Relaxed structures: Pmc21 InGaN2(100) [wurtzite (11-20)] on F-43m ZnSe(100)

1 cell of InGaN2(100) on 2 of ZnSe(100), with [010] along [001]; the film is strained by +3.6% and −3.5% in the plane and +0.5% along its normal. The learned potential PET-MAD placed the film on the substrate, for up to three pairs of terminations. DFT then relaxed up to 6 Å on each side of the interface, with the rest of the substrate held and the rest of the film rigid, and the same atoms of each slab alone.

The strained slab of Pmc21 InGaN2(100) [wurtzite (11-20)] alone (14 Ga, 14 In and 28 N atoms), relaxed in r2SCAN+rVV10:
56
Lattice="3.9914 3.9914 0 -3.9914 3.9914 0 0 0 35.84" pbc="T T F"
N -2.016 3.765 7.02
N 2.473 4.263 7.02
In 0.392 1.103 7.102
In 1.144 5.846 7.101
N 0.476 2.598 8.624
Ga 2.31 3.233 8.644
Ga -0.987 3.928 8.644
N -0.352 5.761 8.624
In 0.384 1.274 10.337
In 0.974 5.852 10.335
N -2.011 3.759 10.351
N 2.479 4.255 10.352
N 0.475 2.59 12.012
Ga 2.313 3.219 12.012
Ga -0.98 3.929 12.011
N -0.342 5.761 12.011
In 0.377 1.273 13.691
N -2.016 3.757 13.689
N 2.477 4.253 13.69
In 0.977 5.851 13.69
N 0.475 2.59 15.37
Ga 2.313 3.219 15.37
Ga -0.98 3.929 15.369
N -0.342 5.761 15.369
In 0.377 1.273 17.049
N -2.016 3.757 17.047
N 2.477 4.253 17.048
In 0.977 5.851 17.047
N 0.475 2.59 18.728
Ga 2.313 3.219 18.727
Ga -0.98 3.929 18.727
N -0.342 5.761 18.726
In 0.377 1.273 20.407
N -2.016 3.757 20.405
N 2.477 4.253 20.406
In 0.977 5.851 20.405
N 0.475 2.59 22.085
Ga 2.313 3.219 22.085
Ga -0.98 3.929 22.084
N -0.342 5.761 22.084
In 0.377 1.273 23.765
N -2.016 3.757 23.763
N 2.477 4.253 23.764
In 0.977 5.851 23.763
Ga 2.303 3.208 25.41
Ga -0.965 3.933 25.407
N 0.465 2.571 25.457
N -0.327 5.768 25.454
N -2.026 3.781 27.085
N 2.455 4.271 27.085
In 0.336 1.263 27.19
In 0.982 5.9 27.187
Ga 2.219 3.002 28.522
Ga -0.757 4.018 28.521
N 0.426 2.635 28.83
N -0.392 5.809 28.829

The interface (14 Ga, 14 In, 28 N, 14 Se and 14 Zn atoms), relaxed in r2SCAN+rVV10:
84
Lattice="3.9914 3.9914 0 -3.9914 3.9914 0 0 0 56" pbc="T T F"
Zn 1.99 2.002 7.448
Se -0.246 1.996 7.571
Se 0.238 5.988 7.567
Zn -0.005 3.993 9.034
Zn 3.988 3.991 9.034
Se -2 4.002 10.463
Se 1.991 3.98 10.462
Zn -1.996 1.996 11.874
Zn 1.996 1.996 11.874
Se 0 1.996 13.286
Se 0 5.987 13.286
Zn 0 0 14.697
Zn 0 3.991 14.697
Se -1.996 3.991 16.108
Se 1.996 3.991 16.108
Zn -1.996 1.996 17.519
Zn 1.996 1.996 17.519
Se 0 1.996 18.93
Se 0 5.987 18.93
Zn -3.928 3.995 20.333
Zn -0.047 3.99 20.341
Se 2.008 4.011 21.665
Se -1.994 3.935 21.818
Zn 1.991 2.066 23.061
Zn 1.938 5.817 23.262
Se 0.061 2.07 24.519
Se -0.071 6.114 24.604
Zn -1.004 4.055 25.318
N -2.292 3.808 26.735
N 2.393 4.563 26.79
Ga 0.208 1.065 26.856
Ga 1.172 5.949 26.962
N 0.45 2.215 28.449
In 2.324 3.228 28.392
In -0.986 3.862 28.46
N -0.03 5.774 28.476
Ga 0.285 1.183 30.129
N -2.341 3.743 30.111
N 2.445 4.538 30.124
Ga 1.022 5.897 30.15
N 0.467 2.223 31.8
In 2.358 3.235 31.8
In -1.033 3.821 31.799
N -0.035 5.718 31.799
Ga 0.303 1.189 33.479
N -2.352 3.731 33.478
N 2.456 4.551 33.479
Ga 1.001 5.89 33.478
N 0.467 2.223 35.157
In 2.358 3.235 35.158
In -1.033 3.821 35.157
N -0.035 5.718 35.157
Ga 0.303 1.189 36.837
N -2.352 3.731 36.836
N 2.456 4.551 36.837
Ga 1.001 5.89 36.836
N 0.467 2.223 38.515
In 2.358 3.235 38.516
In -1.033 3.821 38.515
N -0.035 5.718 38.514
Ga 0.303 1.189 40.194
N -2.352 3.731 40.193
N 2.456 4.551 40.195
Ga 1.001 5.89 40.194
N 0.467 2.223 41.873
In 2.358 3.235 41.874
In -1.033 3.821 41.872
N -0.035 5.718 41.872
Ga 0.303 1.189 43.552
N -2.352 3.731 43.551
N 2.456 4.551 43.553
Ga 1.001 5.89 43.552
N 0.469 2.219 45.22
In 2.364 3.232 45.221
In -1.033 3.823 45.219
N -0.024 5.72 45.22
Ga 0.297 1.199 46.926
N -2.356 3.733 46.937
N 2.456 4.554 46.937
Ga 1 5.892 46.924
In 2.363 3.044 48.442
In -0.847 3.826 48.44
N 0.452 2.226 48.554
N -0.029 5.738 48.551

The strained slab of Pmc21 InGaN2(100) [wurtzite (11-20)] alone (14 Ga, 14 In and 28 N atoms), relaxed in r2SCAN+rVV10:
56
Lattice="3.9914 3.9914 0 -3.9914 3.9914 0 0 0 35.84" pbc="T T F"
N -2.391 3.764 7.012
N 2.422 4.586 7.012
Ga 0.222 0.958 7.322
Ga 1.237 5.965 7.322
In 2.327 3.216 8.652
In -1.021 3.859 8.653
N 0.45 2.239 8.758
N -0.045 5.737 8.758
Ga 0.295 1.173 10.429
N -2.335 3.735 10.386
N 2.45 4.53 10.385
Ga 1.019 5.892 10.43
N 0.469 2.221 12.076
In 2.36 3.233 12.077
In -1.032 3.819 12.075
N -0.033 5.716 12.075
Ga 0.304 1.187 13.755
N -2.35 3.728 13.754
N 2.458 4.549 13.756
Ga 1.003 5.888 13.755
N 0.469 2.221 15.434
In 2.36 3.233 15.435
In -1.032 3.819 15.433
N -0.033 5.716 15.433
Ga 0.304 1.187 17.113
N -2.35 3.728 17.112
N 2.458 4.549 17.113
Ga 1.003 5.888 17.113
N 0.469 2.221 18.792
In 2.36 3.233 18.793
In -1.032 3.819 18.791
N -0.033 5.716 18.791
Ga 0.304 1.187 20.471
N -2.35 3.728 20.47
N 2.458 4.549 20.471
Ga 1.003 5.888 20.47
N 0.469 2.221 22.15
In -1.032 3.819 22.149
N -0.033 5.716 22.149
In 2.36 3.233 22.15
Ga 0.304 1.187 23.829
N -2.35 3.728 23.828
N 2.458 4.549 23.829
Ga 1.003 5.888 23.828
N 0.47 2.217 25.496
In 2.366 3.23 25.497
In -1.031 3.821 25.495
N -0.022 5.718 25.496
Ga 0.298 1.197 27.203
N -2.354 3.731 27.213
N 2.457 4.551 27.214
Ga 1.001 5.89 27.201
In 2.365 3.042 28.719
In -0.845 3.824 28.716
N 0.454 2.224 28.831
N -0.027 5.736 28.828

The interface (14 Ga, 14 In, 28 N, 14 Se and 14 Zn atoms), relaxed in r2SCAN+rVV10:
84
Lattice="3.9914 3.9914 0 -3.9914 3.9914 0 0 0 56" pbc="T T F"
Se -0.01 1.993 6.81
Zn -0.003 0.492 8.536
Zn 0 3.499 8.533
Se -1.997 3.993 9.854
Se 1.991 3.994 9.856
Zn -1.974 5.989 11.283
Zn 1.976 5.99 11.285
Se 0 1.996 12.69
Se 0 5.987 12.69
Zn 0 0 14.101
Zn 0 3.991 14.101
Se -1.996 3.991 15.512
Se 1.996 3.991 15.512
Zn -1.996 1.996 16.923
Zn 1.996 1.996 16.923
Se 0 1.996 18.335
Se 0 5.987 18.335
Zn 0 0 19.746
Zn 0 3.991 19.746
Se -1.995 3.951 21.124
Se 1.999 4.012 21.183
Zn -2.032 5.929 22.492
Zn -1.94 2.031 22.625
Se -0.054 6.013 23.884
Se 0.086 2.047 24.044
Zn 3.802 3.991 25.372
Zn 0.084 4.173 25.459
Se -2.042 3.59 26.274
N 3.111 3.894 27.266
N 0.299 4.852 27.382
Ga 2.049 5.454 27.604
Ga -1.186 6.028 27.617
In -3.293 3.988 28.935
In 0.151 3.447 29.025
N 1.677 1.889 29.152
N -1.722 2.448 29.242
N 3.434 3.882 30.713
N 0.243 4.713 30.756
Ga 2.087 5.331 30.807
Ga -1.208 6.047 30.793
N 1.738 1.888 32.439
N -1.752 2.384 32.44
In 0.139 3.396 32.441
In -3.253 3.983 32.439
N 3.412 3.892 34.118
N 0.237 4.713 34.119
Ga 2.075 5.342 34.119
Ga -1.218 6.051 34.118
N 1.738 1.888 35.797
N -1.752 2.384 35.798
In 0.139 3.396 35.799
In -3.253 3.983 35.797
N 3.412 3.892 37.476
N 0.237 4.713 37.477
Ga 2.075 5.342 37.477
Ga -1.218 6.051 37.476
N 1.738 1.888 39.155
N -1.752 2.384 39.156
In 0.139 3.396 39.156
In -3.253 3.983 39.155
N 3.412 3.892 40.834
N 0.237 4.713 40.835
Ga 2.075 5.342 40.835
Ga -1.218 6.051 40.834
N 1.738 1.888 42.513
N -1.752 2.384 42.513
In 0.139 3.396 42.514
In -3.253 3.983 42.513
N 3.412 3.892 44.192
N 0.237 4.713 44.193
Ga 2.075 5.342 44.192
Ga -1.218 6.051 44.192
N 1.748 1.89 45.86
N -1.751 2.38 45.86
In 0.145 3.393 45.861
In -3.252 3.985 45.859
N 3.408 3.894 47.577
N 0.236 4.715 47.578
Ga 2.069 5.351 47.566
Ga -1.22 6.054 47.564
In 0.144 3.205 49.083
In -3.066 3.987 49.08
N 1.744 1.907 49.191
N -1.767 2.387 49.195
